Relaxed structures: P42/mnm MgH2(101) on P-3m1 MgO2H2(0001)

2 cells of MgH2(101) on 6 of MgO2H2(0001), with [10-1] along [1-100]; the film is strained by +4.8% and +0.5% in the plane and −1.4% along its normal. The learned potential PET-MAD placed the film on the substrate, for up to three pairs of terminations. DFT then relaxed up to 6 Å on each side of the interface, with the rest of the substrate held and the rest of the film rigid, and the same atoms of each slab alone.

The interface (112 H, 56 Mg and 48 O atoms), relaxed in r2SCAN+rVV10:
216
Lattice="0 5.4035 0 -9.3592 0 0 0 0 51.2" pbc="T T F"
H -7.788 0.891 6.689
H -4.668 0.891 6.689
H -1.549 0.891 6.689
H -9.348 3.593 6.689
H -6.228 3.593 6.689
H -3.109 3.593 6.689
O -7.794 0.896 7.644
O -4.675 0.896 7.644
O -1.555 0.896 7.644
O -9.354 3.598 7.644
O -6.234 3.598 7.644
O -3.115 3.598 7.644
Mg -7.795 2.698 8.668
Mg -4.675 2.698 8.668
Mg -1.555 2.698 8.668
Mg -9.355 5.399 8.668
Mg -6.235 5.399 8.668
Mg -3.115 5.399 8.668
O -9.353 1.796 9.714
O -6.233 1.796 9.714
O -3.113 1.796 9.714
O -7.793 4.498 9.714
O -4.673 4.498 9.714
O -1.553 4.498 9.714
H -9.357 1.798 10.673
H -6.237 1.798 10.673
H -3.118 1.798 10.673
H -7.797 4.5 10.673
H -4.678 4.5 10.673
H -1.558 4.5 10.673
H -7.799 0.901 11.294
H -4.68 0.901 11.294
H -1.56 0.901 11.294
H -6.239 3.602 11.294
H -3.12 3.602 11.294
H 0 3.602 11.294
O -7.799 0.901 12.258
O -4.68 0.901 12.258
O -1.56 0.901 12.258
O -6.239 3.602 12.258
O -3.12 3.602 12.258
O 0 3.602 12.258
Mg -6.239 0 13.296
Mg -3.12 0 13.296
Mg 0 0 13.296
Mg -7.799 2.702 13.296
Mg -4.68 2.702 13.296
Mg -1.56 2.702 13.296
O -6.239 1.801 14.334
O -3.12 1.801 14.334
O 0 1.801 14.334
O -7.799 4.503 14.334
O -4.68 4.503 14.334
O -1.56 4.503 14.334
H -6.239 1.801 15.299
H -3.12 1.801 15.299
H 0 1.801 15.299
H -7.799 4.503 15.299
H -4.68 4.503 15.299
H -1.56 4.503 15.299
H -7.799 0.901 15.867
H -4.68 0.901 15.867
H -1.56 0.901 15.867
H -6.239 3.602 15.867
H -3.12 3.602 15.867
H 0 3.602 15.867
O -7.799 0.901 16.832
O -4.68 0.901 16.832
O -1.56 0.901 16.832
O -6.239 3.602 16.832
O -3.12 3.602 16.832
O 0 3.602 16.832
Mg -6.239 0 17.87
Mg -3.12 0 17.87
Mg 0 0 17.87
Mg -7.799 2.702 17.87
Mg -4.68 2.702 17.87
Mg -1.56 2.702 17.87
O -6.239 1.801 18.908
O -3.12 1.801 18.908
O 0 1.801 18.908
O -7.799 4.503 18.908
O -4.68 4.503 18.908
O -1.56 4.503 18.908
H -9.255 1.712 19.86
H -3.227 1.782 19.863
H -6.256 1.923 19.861
H -7.904 4.411 19.859
H -4.572 4.488 19.863
H -1.549 4.624 19.862
H -7.637 0.78 20.475
H -4.823 0.895 20.542
H -1.612 1.049 20.507
H -0.166 3.486 20.474
H -2.984 3.592 20.54
H -6.188 3.751 20.508
O -7.776 0.885 21.421
O -0.026 3.588 21.42
O -4.711 0.927 21.495
O -1.573 0.924 21.459
O -6.231 3.626 21.46
O -3.093 3.628 21.494
Mg -0.005 0.009 22.401
Mg -7.799 2.711 22.4
Mg -3.127 0.027 22.527
Mg -4.676 2.729 22.528
Mg -6.245 0.006 22.583
Mg -1.559 2.708 22.581
O -9.313 1.801 23.517
O -3.123 1.821 23.535
O -7.85 4.502 23.521
O -4.68 4.523 23.534
O -6.28 1.832 23.585
O -1.524 4.535 23.582
H -8.98 1.519 24.377
H -8.194 4.215 24.375
H -3.232 1.737 24.488
H -6.683 1.843 24.457
H -4.58 4.439 24.488
H -1.133 4.549 24.458
H -8.3 1.316 25.949
H -8.893 4.016 25.946
H -3.655 1.281 26.032
H -4.178 3.983 26.034
Mg -4.948 2.458 26.677
Mg -0.275 2.477 26.662
Mg -7.56 5.177 26.66
Mg -2.887 5.161 26.681
H -6.584 3.485 27.249
H -5.96 0.794 27.279
H -1.254 0.787 27.251
H -1.876 3.495 27.28
H -8.891 2.303 28.41
H -4.231 2.316 28.442
H -8.303 5.005 28.409
H -3.605 5.019 28.444
Mg -5.106 0.7 29.086
Mg -0.428 0.697 29.076
Mg -7.408 3.399 29.076
Mg -2.731 3.401 29.086
H -6.557 1.797 29.799
H -1.873 1.796 29.795
H -5.963 4.499 29.794
H -1.279 4.499 29.799
H -8.89 0.601 30.805
H -4.215 0.603 30.815
H -8.306 3.303 30.804
H -3.622 3.304 30.814
Mg -7.429 1.707 31.538
Mg -2.75 1.707 31.538
Mg -5.087 4.409 31.538
Mg -0.407 4.409 31.538
H -6.518 0.142 32.28
H -1.838 0.142 32.28
H -6.001 2.848 32.279
H -1.321 2.848 32.279
H -8.337 1.603 33.247
H -3.658 1.603 33.247
H -8.853 4.298 33.247
H -4.173 4.298 33.247
Mg -7.429 0.037 33.988
Mg -2.75 0.037 33.988
Mg -5.087 2.739 33.988
Mg -0.407 2.739 33.988
H -6.001 1.179 34.728
H -1.321 1.179 34.728
H -6.518 3.876 34.73
H -1.838 3.876 34.73
H -8.853 2.628 35.697
H -4.173 2.628 35.697
H -8.337 5.336 35.697
H -3.658 5.336 35.697
Mg -5.087 1.069 36.438
Mg -0.407 1.069 36.438
Mg -7.429 3.771 36.438
Mg -2.75 3.771 36.438
H -6.518 2.206 37.18
H -1.838 2.206 37.18
H -6.001 4.912 37.178
H -1.321 4.912 37.178
H -8.853 0.959 38.147
H -4.173 0.959 38.147
H -8.337 3.667 38.147
H -3.658 3.667 38.147
Mg -7.429 2.101 38.888
Mg -2.75 2.101 38.888
Mg -5.087 4.803 38.888
Mg -0.407 4.803 38.888
H -6.557 0.497 39.602
H -1.877 0.497 39.602
H -5.959 3.201 39.6
H -1.28 3.201 39.6
H -8.316 1.989 40.6
H -3.636 1.989 40.6
H -8.879 4.687 40.602
H -4.199 4.687 40.602
Mg -7.463 0.393 41.333
Mg -2.784 0.393 41.333
Mg -5.052 3.095 41.333
Mg -0.372 3.095 41.333
H -5.984 1.501 41.972
H -1.304 1.501 41.972
H -6.532 4.201 41.97
H -1.853 4.201 41.97
H -8.314 0.275 43.118
H -3.634 0.275 43.118
H -8.881 2.976 43.118
H -4.201 2.976 43.118
Mg -5.278 1.309 43.721
Mg -0.598 1.309 43.721
Mg -7.234 4.011 43.722
Mg -2.554 4.011 43.722
H -6.507 2.511 44.504
H -1.827 2.511 44.504
H -6.008 5.215 44.507
H -1.329 5.215 44.507

The strained slab of P42/mnm MgH2(101) alone (64 H and 32 Mg atoms), relaxed in r2SCAN+rVV10:
96
Lattice="0 5.4035 0 -9.3592 0 0 0 0 32" pbc="T T F"
H -8.352 1.287 6.712
H -3.672 1.286 6.707
H -8.845 3.988 6.712
H -4.164 3.987 6.707
Mg -4.896 2.49 7.49
Mg -0.216 2.49 7.492
Mg -7.619 5.192 7.492
Mg -2.939 5.192 7.491
H -5.977 0.816 8.096
H -1.297 0.815 8.096
H -6.542 3.519 8.098
H -1.862 3.519 8.098
H -8.872 2.292 9.242
H -4.192 2.293 9.24
H -8.323 4.996 9.243
H -3.644 4.995 9.242
Mg -5.125 0.698 9.879
Mg -0.446 0.698 9.879
Mg -7.392 3.399 9.88
Mg -2.713 3.4 9.88
H -6.547 1.803 10.609
H -1.869 1.803 10.608
H -5.974 4.506 10.611
H -1.294 4.504 10.611
H -8.896 0.592 11.61
H -4.217 0.592 11.61
H -8.301 3.293 11.612
H -3.621 3.294 11.613
Mg -7.43 1.691 12.325
Mg -2.75 1.691 12.325
Mg -5.088 4.393 12.325
Mg -0.408 4.393 12.325
H -6.518 0.126 13.067
H -1.839 0.126 13.067
H -6.001 2.833 13.066
H -1.322 2.833 13.066
H -8.338 1.587 14.034
H -3.659 1.587 14.034
H -8.854 4.282 14.034
H -4.174 4.282 14.034
Mg -7.43 0.021 14.775
Mg -2.75 0.021 14.775
Mg -5.088 2.723 14.775
Mg -0.408 2.723 14.775
H -6.001 1.163 15.515
H -1.322 1.163 15.515
H -6.518 3.86 15.517
H -1.839 3.86 15.517
H -8.854 2.613 16.484
H -4.174 2.613 16.484
H -8.338 5.321 16.484
H -3.659 5.321 16.484
Mg -5.088 1.054 17.225
Mg -0.408 1.054 17.225
Mg -7.43 3.755 17.225
Mg -2.75 3.755 17.225
H -6.518 2.19 17.967
H -1.839 2.19 17.967
H -6.001 4.896 17.965
H -1.322 4.896 17.965
H -8.854 0.943 18.934
H -4.174 0.943 18.934
H -8.338 3.651 18.934
H -3.659 3.651 18.934
Mg -7.43 2.085 19.675
Mg -2.75 2.085 19.675
Mg -5.088 4.787 19.675
Mg -0.408 4.787 19.675
H -6.558 0.481 20.389
H -1.878 0.481 20.389
H -5.96 3.185 20.387
H -1.281 3.185 20.387
H -8.316 1.973 21.387
H -3.637 1.973 21.387
H -8.88 4.671 21.389
H -4.2 4.671 21.389
Mg -7.464 0.378 22.12
Mg -2.784 0.378 22.12
Mg -5.053 3.079 22.12
Mg -0.373 3.079 22.12
H -5.985 1.485 22.759
H -1.305 1.485 22.759
H -6.533 4.185 22.757
H -1.853 4.185 22.757
H -8.315 0.259 23.905
H -3.635 0.259 23.905
H -8.882 2.96 23.905
H -4.202 2.96 23.905
Mg -5.279 1.293 24.508
Mg -0.599 1.293 24.508
Mg -7.234 3.995 24.509
Mg -2.555 3.995 24.509
H -6.508 2.495 25.291
H -1.828 2.495 25.291
H -6.009 5.199 25.294
H -1.33 5.199 25.294
